Relaxed structures from a DFT study of atomic I adsorbed on Si-terminated tetragonal MoSi2(112) precovered with 12.1 O per nm²

They can include metastable forms and reference structures, such as a clean host or a free molecule. Learned potentials proposed many of the starting structures, and made any amorphous part.

A slab (IMo24O15Si60), relaxed in rev-vdW-DF2 with the first 48 atoms held:
100
Lattice="12.8556 0 0 -3.222 9.6417 0 0 0 25" pbc="T T F"
Si 3.178 3.18 6
Si 9.606 3.18 6
Si -0.039 6.394 6
Si 6.389 6.394 6
Si 3.172 9.608 6
Si 9.6 9.608 6
Si 5.609 2.397 6.673
Si 12.036 2.397 6.673
Si 2.392 5.611 6.673
Si 8.82 5.611 6.673
Si -0.825 8.825 6.673
Si 5.603 8.825 6.673
Mo 1.581 1.583 7.321
Mo 8.009 1.583 7.321
Mo 4.793 4.797 7.321
Mo 11.22 4.797 7.321
Mo 1.576 8.011 7.321
Mo 8.004 8.011 7.321
Si 3.982 0.769 7.968
Si 10.41 0.769 7.968
Si 0.765 3.983 7.968
Si 7.193 3.983 7.968
Si 3.977 7.197 7.968
Si 10.404 7.197 7.968
Si 3.196 3.199 8.641
Si 9.624 3.199 8.641
Si -0.02 6.413 8.641
Si 6.407 6.413 8.641
Si 3.191 9.627 8.641
Si 9.619 9.627 8.641
Mo 5.597 2.385 9.289
Mo 12.024 2.385 9.289
Mo 2.38 5.599 9.289
Mo 8.808 5.599 9.289
Mo -0.836 8.813 9.289
Mo 5.591 8.813 9.289
Si 1.57 1.571 9.937
Si 7.997 1.571 9.937
Si 4.781 4.785 9.937
Si 11.209 4.785 9.937
Si 1.564 7.999 9.937
Si 7.992 7.999 9.937
Si 4 0.787 10.609
Si 10.428 0.787 10.609
Si 0.784 4.001 10.609
Si 7.212 4.001 10.609
Si 3.995 7.215 10.609
Si 10.423 7.215 10.609
Mo 3.201 3.193 11.189
Mo 9.613 3.195 11.213
Mo -0.024 6.425 11.193
Mo 6.396 6.413 11.184
Mo 3.182 9.625 11.231
Mo 9.621 9.623 11.219
Si 5.594 2.431 12.001
Si 12.014 2.379 12.038
Si 2.428 5.572 12.006
Si 8.779 5.625 11.981
Si 5.579 8.804 11.991
Si -0.818 8.804 12.124
Si 8.094 1.633 12.536
Si 1.687 1.68 12.524
Si -1.535 4.87 12.495
Si 4.873 4.913 12.533
Si 1.638 8.087 12.53
Si 8.079 8.059 12.539
Mo 0.823 3.989 13.104
Mo 7.199 4.026 13.11
Mo 10.4 7.185 13.129
Mo 10.397 0.726 13.177
Mo 4.052 0.806 13.207
Mo 3.956 7.247 13.192
Si 6.141 0.55 14.453
Si 10.042 2.686 14.601
Si 2.213 5.837 14.583
Si -2.879 9.058 14.57
O 12.232 0.785 14.663
O 9.06 4.027 14.715
O 0.5 5.526 14.697
O 4.047 8.988 14.739
O 5.66 7.083 14.779
Si 5.817 8.823 14.839
Si -0.054 2.443 14.933
O 3.944 2.649 14.85
Si 5.591 3.221 14.969
Si 2.395 3.355 15.043
Si 6.578 5.646 14.995
Si 9.465 5.732 15.013
Si -0.88 6.495 15.004
Si -0.236 9.111 14.956
O 6.335 1.798 15.538
O 11.351 2.997 15.565
O -1.698 9.546 15.618
O 8.007 6.13 15.726
O 0.062 7.695 15.745
O 2.773 4.808 15.778
O 1.258 2.532 15.978
O 5.737 4.548 15.98
O 10.827 5.778 16.014
I 6.351 9.261 17.232

A slab (IMo24O15Si60), relaxed in rev-vdW-DF2 with the first 48 atoms held:
100
Lattice="12.8556 0 0 -3.222 9.6417 0 0 0 25" pbc="T T F"
Si 3.178 3.18 6
Si 9.606 3.18 6
Si -0.039 6.394 6
Si 6.389 6.394 6
Si 3.172 9.608 6
Si 9.6 9.608 6
Si 5.609 2.397 6.673
Si 12.036 2.397 6.673
Si 2.392 5.611 6.673
Si 8.82 5.611 6.673
Si -0.825 8.825 6.673
Si 5.603 8.825 6.673
Mo 1.581 1.583 7.321
Mo 8.009 1.583 7.321
Mo 4.793 4.797 7.321
Mo 11.22 4.797 7.321
Mo 1.576 8.011 7.321
Mo 8.004 8.011 7.321
Si 3.982 0.769 7.968
Si 10.41 0.769 7.968
Si 0.765 3.983 7.968
Si 7.193 3.983 7.968
Si 3.977 7.197 7.968
Si 10.404 7.197 7.968
Si 3.196 3.199 8.641
Si 9.624 3.199 8.641
Si -0.02 6.413 8.641
Si 6.407 6.413 8.641
Si 3.191 9.627 8.641
Si 9.619 9.627 8.641
Mo 5.597 2.385 9.289
Mo 12.024 2.385 9.289
Mo 2.38 5.599 9.289
Mo 8.808 5.599 9.289
Mo -0.836 8.813 9.289
Mo 5.591 8.813 9.289
Si 1.57 1.571 9.937
Si 7.997 1.571 9.937
Si 4.781 4.785 9.937
Si 11.209 4.785 9.937
Si 1.564 7.999 9.937
Si 7.992 7.999 9.937
Si 4 0.787 10.609
Si 10.428 0.787 10.609
Si 0.784 4.001 10.609
Si 7.212 4.001 10.609
Si 3.995 7.215 10.609
Si 10.423 7.215 10.609
Mo 3.203 3.204 11.18
Mo 9.616 3.192 11.215
Mo -0.018 6.42 11.193
Mo 6.399 6.416 11.214
Mo 3.185 9.623 11.192
Mo 9.61 9.616 11.206
Si 5.607 2.372 11.985
Si 2.407 5.588 11.995
Si 8.805 5.597 12.013
Si 5.566 8.814 11.993
Si 12.021 2.358 12.053
Si -0.81 8.809 12.137
Si 1.737 1.644 12.493
Si 8.091 1.641 12.54
Si -1.502 4.844 12.49
Si 4.83 4.902 12.505
Si 1.649 8.109 12.554
Si 8.117 8.059 12.554
Mo 0.855 3.943 13.101
Mo 10.447 7.153 13.122
Mo 10.39 0.715 13.191
Mo 4.112 0.794 13.192
Mo 7.165 4.036 13.15
Mo 3.948 7.249 13.187
Si 5.597 2.672 14.524
Si 10.055 2.653 14.623
Si 2.255 5.775 14.564
Si 6.8 5.979 14.567
Si -2.531 9.065 14.625
O 12.457 0.713 14.708
O 9.07 3.997 14.749
O 0.546 5.429 14.688
O 3.897 2.48 14.839
O 5.666 7.178 14.757
O 3.977 8.96 14.783
Si -0.01 2.389 14.948
Si 5.72 8.957 14.869
Si 2.416 3.296 15.042
Si 9.535 5.686 14.972
Si -0.854 6.396 14.986
Si 5.846 0.283 15.093
Si 0.242 9.051 15.35
O 11.378 2.91 15.575
O 8.063 6.239 15.602
O -1.325 9.611 15.619
O 6.408 1.754 15.663
O 2.897 4.745 15.726
O 0.036 7.492 15.822
O 1.273 2.554 16.016
O 10.857 5.665 15.995
O 1.588 9.403 16.282
I 6.241 9.338 17.27
